Relaxed surfaces of Mg2SnO4 (P4122)

Miller indices refer to the conventional cell with roughly a = 6.1 Å, c = 8.6 Å. A slab's termination, or an adsorbate's site, needn't be the most stable one. Unless it was free, the lattice is the bulk crystal's, which may come from another functional.

A (001) slab (32 Mg, 64 O and 16 Sn atoms), relaxed in r2SCAN+rVV10 with the first 58 atoms held:
112
Lattice="6.0984 0 0 0 12.1967 0 0 0 31.5489" pbc="T T F"
Mg 1.531 4.567 11.467
Mg 1.531 10.665 11.467
Mg 4.68 0 12.544
O 6.021 1.543 12.475
O 3.183 1.554 12.465
Sn 4.671 3.049 12.544
Mg 4.68 6.098 12.544
O 6.021 7.641 12.475
O 3.183 7.653 12.465
Sn 4.671 9.148 12.544
O 3.183 4.544 12.623
O 6.021 4.556 12.613
O 3.183 10.642 12.623
O 6.021 10.654 12.613
Mg 1.531 1.531 13.621
Mg 1.531 7.63 13.621
O 4.544 3.183 14.618
O 4.556 6.021 14.629
O 4.544 9.281 14.618
O 4.556 12.12 14.629
Mg 0 4.68 14.698
Sn 3.049 4.671 14.698
Mg 0 10.779 14.698
Sn 3.049 10.77 14.698
O 1.554 3.183 14.777
O 1.543 6.021 14.766
O 1.554 9.281 14.777
O 1.543 12.12 14.766
Mg 4.567 1.531 15.774
Mg 4.567 7.63 15.774
O 2.916 4.544 16.772
O 0.077 4.556 16.783
O 2.916 10.642 16.772
O 0.077 10.654 16.783
Mg 1.418 0 16.851
O 0.077 1.543 16.92
O 2.916 1.554 16.931
Sn 1.427 3.049 16.851
Mg 1.418 6.098 16.851
O 0.077 7.641 16.92
O 2.916 7.653 16.931
Sn 1.427 9.148 16.851
Mg 4.567 4.567 17.928
Mg 4.567 10.665 17.928
O 1.543 0.077 18.936
O 1.554 2.916 18.926
O 1.543 6.175 18.936
O 1.554 9.014 18.926
Mg 0 1.418 19.005
Sn 3.049 1.427 19.005
Mg 0 7.516 19.005
Sn 3.049 7.525 19.005
O 4.556 0.077 19.074
O 4.544 2.916 19.084
O 4.556 6.175 19.074
O 4.544 9.014 19.084
Mg 1.531 4.567 20.082
Mg 1.531 10.665 20.082
O 3.008 4.556 8.037
O 0.031 4.58 8.091
O 0.051 10.604 8.149
O 2.755 10.607 8.11
O 0.144 1.733 8.257
O 2.982 1.73 8.321
Mg 1.533 6.035 8.342
O 0.164 7.509 8.263
O 2.92 7.533 8.318
Sn 1.405 9.154 8.283
Mg 1.362 12.112 8.275
Mg 4.617 3.108 8.412
Sn 1.527 3.187 8.364
Mg 4.654 6.125 8.368
Mg 4.462 10.627 9.143
O 1.523 0.08 10.307
O 1.525 8.998 10.341
O 4.549 0.022 10.419
Mg 0.005 1.397 10.413
Sn 3.058 1.382 10.402
O 4.57 2.812 10.439
O 1.566 2.919 10.38
O 1.553 6.173 10.369
O 4.583 6.272 10.363
Mg 0.031 7.548 10.437
Sn 3.043 7.562 10.414
O 4.527 9.051 10.469
O 5.929 1.519 21.036
Sn 4.644 3.07 21.131
O 6.068 7.643 21.124
O 3.193 7.657 21.111
Mg 4.651 12.158 21.114
O 3.139 1.561 21.151
O 3.192 4.54 21.174
O 6.057 4.494 21.228
Mg 4.718 6.122 21.228
Sn 4.704 9.128 21.193
O 3.202 10.672 21.16
O 6.032 10.704 21.201
Mg 1.324 1.593 22.178
Mg 1.534 7.681 22.431
O 4.588 3.093 23.233
Sn 3.022 4.673 23.228
O 4.594 9.436 23.221
Sn 3.022 10.702 23.203
Mg 0.057 4.58 23.278
O 4.599 5.808 23.29
Mg 0.06 10.816 23.254
O 4.532 12.12 23.332
O 1.762 0.102 23.413
O 1.508 5.913 23.368
O 1.523 9.45 23.416
O 1.836 3.043 23.481
Mg 3.432 1.522 23.61

A (001) slab (32 Mg, 64 O and 16 Sn atoms), relaxed in r2SCAN+rVV10:
112
Lattice="8.6244 0 0 0 8.6244 0 0 0 31.5489" pbc="T T F"
Mg 5.683 0.785 7.985
O 3.465 0.854 8.083
O 7.364 5.179 8.13
O 7.599 1.186 8.222
O 5.506 3.009 8.152
O 1.207 7.674 8.181
Mg 1.066 1.002 8.3
Mg 5.371 5.222 8.3
O 3.425 5.544 8.302
Sn 3.167 7.491 8.345
O 5.335 7.478 8.314
O 0.926 3.04 8.353
Sn 7.515 3.23 8.352
Mg 8.602 6.423 9.127
Mg 4.121 2.251 9.353
O 5.476 0.954 10.362
Mg 7.68 0.975 10.407
O 1.09 1.146 10.353
O 7.654 3.116 10.401
Sn 1.134 3.192 10.395
Mg 3.295 5.342 10.378
O 5.36 5.404 10.363
Sn 5.503 7.417 10.395
O 3.391 7.467 10.398
O 7.516 7.567 10.432
O 3.136 3.339 10.528
O 1.125 5.296 10.452
Mg 6.495 4.301 11.516
Mg 2.176 8.606 11.504
O 7.478 1.025 12.463
Sn 5.459 1.146 12.504
O 1.143 3.364 12.476
O 3.159 5.366 12.49
Sn 1.141 5.472 12.534
Mg 7.631 7.616 12.547
O 5.486 7.668 12.453
O 3.364 1.159 12.613
O 5.343 3.155 12.616
Mg 3.301 3.336 12.576
O 7.66 5.476 12.637
O 1.032 7.488 12.636
Mg 0.001 2.163 13.617
Mg 4.322 6.482 13.619
O 5.286 1.144 14.595
O 3.288 3.166 14.641
O 0.966 5.467 14.62
O 7.591 7.482 14.638
Sn 3.182 1.147 14.694
Mg 5.33 3.296 14.701
Sn 7.488 5.462 14.707
Mg 1.005 7.624 14.706
O 1.159 1.042 14.762
O 7.482 3.348 14.779
O 5.466 5.342 14.76
O 3.169 7.666 14.77
Mg 6.457 0.001 15.773
Mg 2.145 4.311 15.775
Mg 1.018 1.016 16.848
O 3.17 0.964 16.77
O 5.472 3.27 16.787
Mg 5.317 5.312 16.842
O 7.481 5.271 16.778
Sn 3.176 7.475 16.842
O 1.154 7.595 16.789
O 7.6 1.146 16.908
Sn 7.494 3.166 16.855
O 3.279 5.455 16.911
O 5.278 7.469 16.929
O 0.973 3.168 16.954
Mg 4.313 2.149 17.932
Mg 0.009 6.455 17.93
O 1.031 1.157 18.933
O 7.676 3.153 18.936
O 5.344 5.449 18.913
O 3.348 7.46 18.912
Mg 7.613 0.976 18.973
Sn 1.147 3.167 19.045
Mg 3.319 5.321 19.002
Sn 5.453 7.464 19.015
O 5.455 0.948 19.073
O 3.166 3.287 19.085
O 1.174 5.269 19.095
O 7.471 7.571 19.059
Mg 2.183 0.012 20.033
Mg 6.488 4.33 20.045
O 7.448 0.973 21.021
O 3.341 1.196 21.148
Mg 3.368 3.337 21.142
O 3.204 5.37 21.117
O 5.437 7.641 21.097
Sn 5.446 1.12 21.154
O 5.402 3.166 21.196
O 1.164 3.359 21.187
Sn 1.191 5.52 21.154
O 7.703 5.47 21.151
O 1.047 7.533 21.186
Mg 7.607 7.594 21.171
Mg 8.433 2.062 22.196
Mg 4.29 6.514 22.422
Sn 3.203 1.083 23.197
O 5.238 1.272 23.196
Mg 5.379 3.31 23.249
Sn 7.479 5.446 23.204
O 1.022 5.458 23.235
O 7.737 7.393 23.246
Mg 1.058 7.714 23.249
O 3.286 3.126 23.327
O 1.194 1.303 23.397
O 5.519 5.263 23.368
O 3.052 7.757 23.419
O 7.777 3.458 23.466
Mg 1.371 3.527 23.564

A (001) slab (16 Mg, 32 O and 8 Sn atoms), relaxed in r2SCAN+rVV10 with the first 28 atoms held:
56
Lattice="6.0984 0 0 0 6.0984 0 0 0 30.5514" pbc="T T F"
Mg 4.68 0 11.547
O 6.021 1.543 11.478
O 3.183 1.554 11.467
Sn 4.671 3.049 11.547
O 3.183 4.544 11.626
O 6.021 4.556 11.615
Mg 1.531 1.531 12.623
O 4.544 3.183 13.621
O 4.556 6.021 13.631
Mg 0 4.68 13.7
Sn 3.049 4.671 13.7
O 1.554 3.183 13.779
O 1.543 6.021 13.769
Mg 4.567 1.531 14.777
O 2.916 4.544 15.774
O 0.077 4.556 15.785
Mg 1.418 0 15.854
O 0.077 1.543 15.922
O 2.916 1.554 15.933
Sn 1.427 3.049 15.854
Mg 4.567 4.567 16.931
O 1.543 0.077 17.939
O 1.554 2.916 17.928
Mg 0 1.418 18.007
Sn 3.049 1.427 18.007
O 4.556 0.077 18.076
O 4.544 2.916 18.087
Mg 1.531 4.567 19.084
O 0.105 4.586 7.201
O 2.83 4.573 7.161
O 0.258 1.566 7.299
O 2.782 1.567 7.318
Mg 1.459 6.049 7.281
Sn 1.461 3.162 7.35
Mg 4.518 4.575 8.185
O 1.544 0.087 9.382
Mg 0.005 1.421 9.366
Sn 3.059 1.43 9.365
O 1.556 2.914 9.407
O 4.557 0.072 9.451
O 4.546 2.925 9.474
Mg 1.528 4.575 10.463
O 5.939 1.529 20.039
Sn 4.655 3.085 20.128
Mg 4.67 6.059 20.123
O 3.167 1.562 20.223
O 6.053 4.557 20.236
O 3.204 4.563 20.279
Mg 1.31 1.622 21.213
O 4.618 3.098 22.244
Mg 0.191 4.681 22.242
O 4.694 5.953 22.299
O 1.81 0.105 22.401
O 1.636 3.183 22.406
Sn 3.105 4.594 22.408
Mg 3.562 1.426 22.518

A (110) slab (24 Mg, 48 O and 12 Sn atoms), relaxed in r2SCAN+rVV10:
84
Lattice="8.6145 0 0 0 8.6244 0 0 0 27.2566" pbc="T T F"
O 0.216 0.751 8.063
Mg 0.414 7.253 8.055
O 2.007 3.063 8.162
Mg 0.042 3.258 8.222
Mg 6.442 5.34 8.246
O 4.442 5.498 8.164
O 6.477 7.4 8.177
O 4.192 0.848 8.314
O 6.69 3.355 8.313
O 8.564 5.36 8.281
O 2.326 7.619 8.284
Sn 2.175 1.114 8.416
Sn 4.444 7.454 8.408
Mg 3.228 4.296 9.158
Mg 7.369 0.145 9.292
O 0.1 7.445 10.247
Sn 6.425 3.182 10.272
Sn 0.017 5.384 10.344
O 2.239 0.993 10.419
O 8.556 3.303 10.352
O 6.565 5.28 10.381
O 4.269 7.577 10.412
Mg 4.299 1.007 10.501
O 6.339 1.181 10.492
O 4.355 3.179 10.485
O 2.089 5.431 10.499
Mg 2.226 7.575 10.496
Mg 1.091 2.153 11.512
Mg 5.409 6.441 11.519
O 6.376 3.181 12.417
O 0.089 5.48 12.433
Mg 0.001 7.629 12.428
Mg 6.461 1.033 12.499
O 4.373 1.161 12.541
O 2.072 7.465 12.508
O 8.547 1.021 12.618
Sn 4.315 3.183 12.607
O 2.238 3.349 12.636
O 4.234 5.282 12.646
Sn 2.17 5.447 12.622
O 6.553 7.601 12.613
Mg 3.222 -0.001 13.644
Mg 7.529 4.313 13.613
O 6.546 0.963 14.62
Sn 0.008 1.129 14.649
O 4.239 3.291 14.638
O 2.246 5.336 14.644
Sn 6.477 7.489 14.635
O 8.541 7.655 14.61
O 0.066 3.151 14.716
O 6.38 5.471 14.749
O 2.069 1.132 14.84
Mg 2.154 3.28 14.758
Mg 4.308 5.308 14.828
O 4.396 7.456 14.823
Mg 5.398 2.159 15.744
Mg 1.102 6.495 15.738
O 0.048 1.133 16.772
O 2.031 3.131 16.764
O 6.546 3.319 16.838
Mg 8.606 3.306 16.756
Mg 6.533 5.362 16.76
O 8.576 5.359 16.844
O 6.396 7.506 16.758
O 4.248 1.009 16.905
Sn 4.324 7.552 16.912
O 2.258 7.657 16.876
Sn 2.118 1.13 16.984
O 4.407 5.491 17.009
Mg 3.062 4.167 17.965
Mg 7.535 0.017 18.098
Sn 6.482 3.198 18.841
Sn 0.137 5.483 18.848
O 2.383 0.957 18.944
O 8.499 3.464 18.943
Mg 4.349 1.054 19.035
O 6.633 5.317 18.972
Mg 2.134 7.597 19.01
O 4.257 7.577 18.975
O 6.314 1.25 19.094
O 2.169 5.537 19.08
O 0.134 7.439 19.092
O 4.523 3.561 19.194
Mg 4.721 5.683 19.201

A (210) slab (32 Mg, 64 O and 16 Sn atoms), relaxed in r2SCAN+rVV10:
112
Lattice="8.6145 0 0 0 13.6364 0 0 0 25.4198" pbc="T T F"
O 4.388 0.726 7.296
Mg 6.382 0.961 7.445
O 8.314 0.959 7.367
O 2.476 10.765 7.73
O 6.224 2.922 7.798
O 6.132 9.756 7.945
O 2.141 2.916 8.038
Mg 4.123 9.865 8.045
Mg 3.146 12.68 7.997
Sn 4.199 2.56 8.071
Mg 8.554 2.796 8.116
O 0.053 4.813 8.424
O 4.168 4.57 8.61
O 8.493 11.733 8.607
Mg 6.384 4.722 8.753
Sn 2.091 4.826 8.809
Sn 6.552 11.482 8.808
O 4.556 11.707 8.939
Sn 0.043 0.068 9.14
Mg 1.175 10.323 9.112
O 2.022 6.753 9.166
O 6.541 13.531 9.183
O 6.578 6.682 9.341
Mg 0.007 6.775 9.273
O 2.088 13.625 9.402
Mg 6.369 8.681 9.676
O 0.139 1.939 9.926
O 8.55 8.775 9.858
O 4.26 8.979 9.877
O 4.161 2.085 10.015
Mg 2.132 2.071 10.157
Mg 3.189 7.48 10.609
Mg 5.329 0.623 10.668
O 2.199 4.076 10.663
O 6.246 4.234 10.7
O 6.381 10.771 10.697
Mg 4.229 4.016 10.786
Sn 4.285 10.815 10.813
O 2.212 10.971 10.805
O 0.043 13.058 11.204
Sn 6.396 6.133 11.336
O 8.503 6.282 11.315
Sn 2.1 12.966 11.443
O 4.312 6.063 11.508
O 4.181 12.815 11.484
O 6.491 8.13 11.834
Mg 8.534 1.455 11.88
Sn 8.582 8.31 11.867
O 2.039 1.279 11.982
O 6.461 1.389 12.077
Mg 1.026 4.803 12.058
O 2.035 8.2 12.106
Mg 7.548 11.628 12.067
Mg 6.421 3.367 12.544
O 8.481 3.369 12.688
O 4.356 3.494 12.732
O 0.049 10.142 12.688
O 4.173 10.268 12.732
Mg 2.114 10.269 12.876
O 6.342 5.436 13.314
O 2.154 12.247 13.343
Mg 3.241 2.008 13.353
Mg 5.334 8.833 13.361
O 6.347 12.357 13.438
Mg 4.226 12.182 13.54
Sn 4.275 5.326 13.553
O 2.184 5.506 13.586
O 8.489 0.821 13.936
O 0.005 7.573 13.912
Sn 6.407 0.671 13.977
O 4.196 7.354 14.104
Sn 2.089 7.503 14.084
O 4.35 0.578 14.216
O 6.519 2.666 14.615
Sn 8.593 2.821 14.606
Mg 8.536 9.621 14.633
O 2.073 2.865 14.723
O 1.939 9.402 14.72
Mg 7.496 6.157 14.811
O 6.506 9.56 14.756
Mg 1.021 13.013 14.752
Mg 6.44 11.566 15.263
O 8.468 11.552 15.405
O 8.567 4.657 15.543
O 4.446 11.697 15.493
O 4.243 4.861 15.561
Mg 2.061 4.955 15.744
O 6.395 0.012 16.017
Mg 4.314 6.861 16.147
O 2.271 6.954 16.079
O 2.234 0.105 16.236
Mg 5.482 3.313 16.307
O 6.329 6.883 16.254
Sn 4.35 13.568 16.28
O 0.249 1.93 16.481
Sn 2.245 2.154 16.612
Sn 6.398 8.81 16.611
Mg 2.076 8.915 16.666
O 4.186 1.904 16.813
O 8.475 9.066 16.81
O 4.36 8.823 16.996
Mg 4.247 10.84 17.304
Sn 8.506 11.076 17.349
Mg 7.453 0.956 17.422
Mg 8.431 3.771 17.375
O 6.448 10.721 17.381
O 1.825 3.881 17.475
O 1.917 10.714 17.621
O 6.784 2.871 17.689
Mg 2.075 12.676 17.975
O 4.007 12.677 18.053
O 0.08 12.911 18.124

A (103) slab (32 Mg, 64 O and 16 Sn atoms), relaxed in r2SCAN+rVV10 with the first 44 atoms held:
112
Lattice="6.0984 0 0 0 20.2218 0 0 0 24.7223" pbc="T T F"
Mg 0 16.174 10.432
Sn 3.049 16.166 10.436
Sn 1.427 0.911 10.477
Mg 0 5.87 10.523
Sn 3.049 5.878 10.519
Mg 4.68 11.022 10.477
Mg 4.567 2.743 10.805
Mg 1.531 12.866 10.799
O 1.543 4.628 11.032
O 4.544 14.785 10.998
O 1.554 14.853 11.142
O 4.556 4.686 11.156
O 3.183 9.65 11.211
O 6.021 9.656 11.196
O 0.077 19.799 11.181
O 2.916 19.814 11.186
Sn 4.671 8.263 11.776
Mg 1.418 18.374 11.776
O 3.183 6.877 12.341
O 1.554 1.674 12.411
O 6.021 6.871 12.356
O 4.556 11.84 12.396
O 0.077 16.949 12.371
O 2.916 16.934 12.366
O 1.543 11.899 12.521
O 4.544 1.741 12.554
Mg 4.567 13.784 12.747
Mg 1.531 3.66 12.753
Sn 3.049 10.648 13.034
Mg 0 10.657 13.03
Mg 0 0.353 13.121
Sn 3.049 0.361 13.117
Mg 4.68 5.505 13.075
Sn 1.427 15.616 13.075
Mg 1.531 7.349 13.397
Mg 4.567 17.447 13.403
O 4.544 9.268 13.596
O 1.543 19.332 13.63
O 1.554 9.335 13.739
O 3.183 4.132 13.809
O 6.021 4.138 13.794
O 0.077 14.282 13.779
O 2.916 14.297 13.784
O 4.556 19.391 13.754
O 5.946 7.455 7.048
O 0.688 16.918 7.123
O 4.575 2.593 7.221
O 1.527 12.831 7.298
O 1.56 2.491 7.363
O 4.523 12.726 7.422
Mg 1.489 14.913 7.59
Mg 4.568 4.406 7.746
Sn 3.112 1.402 7.89
Mg 6.049 1.407 7.88
Sn 1.296 6.451 7.854
Mg 0.041 11.577 7.94
Mg 5.046 16.491 7.907
Sn 2.933 11.567 7.951
O 4.529 0.057 8.302
Mg 1.341 18.293 8.257
Mg 4.928 8.418 8.356
O 1.506 10.212 8.389
O 4.499 10.261 8.429
O 1.529 0.035 8.51
O 2.901 5.189 8.479
O 3.268 15.281 8.515
O 0.094 5.018 8.585
O 6.045 15.047 8.746
Mg 1.43 3.598 9.131
Sn 4.641 13.745 9.206
O 1.544 7.232 9.736
O 4.584 17.39 9.683
O 0.069 2.234 9.775
O 2.92 2.234 9.785
O 3.174 12.387 9.824
O 6.001 12.356 9.823
O 4.552 7.257 9.923
O 1.552 17.424 9.963
Mg 1.564 9.274 10.137
Mg 4.551 19.344 10.098
Sn 4.63 2.799 14.42
Mg 1.459 12.894 14.424
O 3.165 1.366 14.946
O 5.971 1.325 14.999
O 4.593 6.342 15.029
O 0.125 11.389 15.021
O 2.903 11.444 14.957
O 1.533 16.418 15.025
O 1.541 6.423 15.129
O 4.577 16.438 15.137
Mg 1.424 18.404 15.424
Mg 4.604 8.268 15.505
Mg 0.07 5.071 15.574
Mg 6.04 14.982 15.638
Mg 4.597 20.199 15.641
Mg 1.507 2.079 15.742
Sn 1.479 10.032 15.658
Sn 3.075 5.133 15.839
Mg 4.573 12.034 15.793
Sn 3.014 15.033 15.87
O 4.612 3.812 16.156
O 1.536 3.884 16.241
O 4.562 13.848 16.233
O 1.47 13.876 16.191
O 3.058 19.072 16.308
O 0.193 8.749 16.448
O 2.986 8.999 16.401
O 5.859 18.809 16.475
Mg 1.737 7.515 16.838
Sn 4.31 17.644 16.755
O 2.907 6.166 17.538
O 3.315 16.202 17.559
